Relaxed structures: Mg7NiO8

One point defect at a time was put into Mg7NiO8: O vacancy (site 3 of 4); Mg vacancy (site 1 of 4). The perfect cell has 32 atoms. Its lattice was held, and the atoms relaxed.

Mg7NiO8 (P4/mmm), spin-polarized, relaxed in BLYP+U (our DFT code):
{"group": "P4/mmm", "cell": {"a": 4.279, "c": 8.548}, "sites": [["Mg", "1a", 0, 0, 0], ["Mg", "1b", 0, 0, 0.5], ["Mg", "1c", 0.5, 0.5, 0], ["Mg", "4i", 0, 0.5, 0.2509], ["Ni", "1d", 0.5, 0.5, 0.5], ["O", "2e", 0, 0.5, 0.5], ["O", "2f", 0, 0.5, 0], ["O", "2g", 0, 0, 0.2508], ["O", "2h", 0.5, 0.5, 0.2479]]}

A neutral O vacancy (site 3 of 4) in Mg7NiO8 (P4/mmm), 32-atom cell, spin-polarized, relaxed in r2SCAN (our DFT code):
{"group": "I4mm", "cell": {"a": 5.941, "c": 16.79}, "sites": [["Mg", "2a", 0, 0, 0.2508], ["Mg", "2a", 0, 0, 0.4995], ["Mg", "2a", 0, 0, 0.7505], ["Mg", "2a", 0, 0, 0.9989], ["Mg", "4b", 0, 0.5, 0], ["Mg", "8c", 0.2485, 0.2485, 0.6259], ["Mg", "8c", 0.25, 0.25, 0.3742], ["Ni", "4b", 0, 0.5, 0.25], ["O", "2a", 0, 0, 0.3744], ["O", "2a", 0, 0, 0.6254], ["O", "2a", 0, 0, 0.8748], ["O", "4b", 0, 0.5, 0.1246], ["O", "4b", 0, 0.5, 0.3754], ["O", "8c", 0.2493, 0.2493, 0.7503], ["O", "8c", 0.2494, 0.2494, 0.4997]]}

A neutral O vacancy (site 3 of 4) in Mg7NiO8 (P4/mmm), 32-atom cell, spin-polarized, relaxed in PBEsol (VASP):
{"group": "I4mm", "cell": {"a": 5.933, "c": 16.818}, "sites": [["Mg", "2a", 0, 0, 0.2526], ["Mg", "2a", 0, 0, 0.4992], ["Mg", "2a", 0, 0, 0.7506], ["Mg", "2a", 0, 0, 0.9969], ["Mg", "4b", 0, 0.5, 0.5], ["Mg", "8c", 0.2457, 0.2457, 0.6267], ["Mg", "8c", 0.2499, 0.2499, 0.3733], ["Ni", "4b", 0, 0.5, 0.2504], ["O", "2a", 0, 0, 0.3751], ["O", "2a", 0, 0, 0.6254], ["O", "2a", 0, 0, 0.8741], ["O", "4b", 0, 0.5, 0.1238], ["O", "4b", 0, 0.5, 0.3765], ["O", "8c", 0.2493, 0.2493, 0.2495], ["O", "8c", 0.2496, 0.2496, 0.0004]]}

A neutral O vacancy (site 3 of 4) in Mg7NiO8 (P4/mmm), 32-atom cell, spin-polarized, relaxed in BLYP+U (our DFT code):
{"group": "I4mm", "cell": {"a": 6.052, "c": 17.095}, "sites": [["Mg", "2a", 0, 0, 0.2508], ["Mg", "2a", 0, 0, 0.4995], ["Mg", "2a", 0, 0, 0.7505], ["Mg", "2a", 0, 0, 0.9989], ["Mg", "4b", 0, 0.5, 0.0001], ["Mg", "8c", 0.2485, 0.2485, 0.6255], ["Mg", "8c", 0.25, 0.25, 0.3745], ["Ni", "4b", 0, 0.5, 0.25], ["O", "2a", 0, 0, 0.3744], ["O", "2a", 0, 0, 0.6254], ["O", "2a", 0, 0, 0.8749], ["O", "4b", 0, 0.5, 0.1239], ["O", "4b", 0, 0.5, 0.3761], ["O", "8c", 0.2493, 0.2493, 0.7503], ["O", "8c", 0.2494, 0.2494, 0.4997]]}

A neutral Mg vacancy (site 1 of 4) in Mg7NiO8 (P4/mmm), 32-atom cell, spin-polarized, relaxed in r2SCAN (our DFT code):
{"group": "I4/mmm", "cell": {"a": 5.941, "c": 16.79}, "sites": [["Mg", "2b", 0, 0, 0.5], ["Mg", "4c", 0, 0.5, 0], ["Mg", "4e", 0, 0, 0.2528], ["Mg", "16m", 0.243, 0.243, 0.1215], ["Ni", "4d", 0, 0.5, 0.25], ["O", "4e", 0, 0, 0.1344], ["O", "4e", 0, 0, 0.3729], ["O", "8f", 0.25, 0.25, 0.25], ["O", "8g", 0, 0.5, 0.1328], ["O", "8h", 0.2393, 0.2393, 0.5]]}

A neutral Mg vacancy (site 1 of 4) in Mg7NiO8 (P4/mmm), 32-atom cell, spin-polarized, relaxed in PBEsol (VASP) (doubtful):
{"group": "I4/mmm", "cell": {"a": 5.933, "c": 16.818}, "sites": [["Mg", "2b", 0, 0, 0.5], ["Mg", "4c", 0, 0.5, 0], ["Mg", "4e", 0, 0, 0.2528], ["Mg", "16m", 0.2432, 0.2432, 0.1221], ["Ni", "4d", 0, 0.5, 0.25], ["O", "4e", 0, 0, 0.1344], ["O", "4e", 0, 0, 0.3729], ["O", "8f", 0.25, 0.25, 0.25], ["O", "8g", 0, 0.5, 0.1348], ["O", "8h", 0.2399, 0.2399, 0.5]]}

A neutral Mg vacancy (site 1 of 4) in Mg7NiO8 (P4/mmm), 32-atom cell, spin-polarized, relaxed in BLYP+U (our DFT code):
{"group": "I4/mmm", "cell": {"a": 6.052, "c": 17.095}, "sites": [["Mg", "2b", 0, 0, 0.5], ["Mg", "4c", 0, 0.5, 0], ["Mg", "4e", 0, 0, 0.2533], ["Mg", "16m", 0.2437, 0.2437, 0.1218], ["Ni", "4d", 0, 0.5, 0.25], ["O", "4e", 0, 0, 0.1338], ["O", "4e", 0, 0, 0.3737], ["O", "8f", 0.25, 0.25, 0.25], ["O", "8g", 0, 0.5, 0.1258], ["O", "8h", 0.2385, 0.2385, 0.5]]}
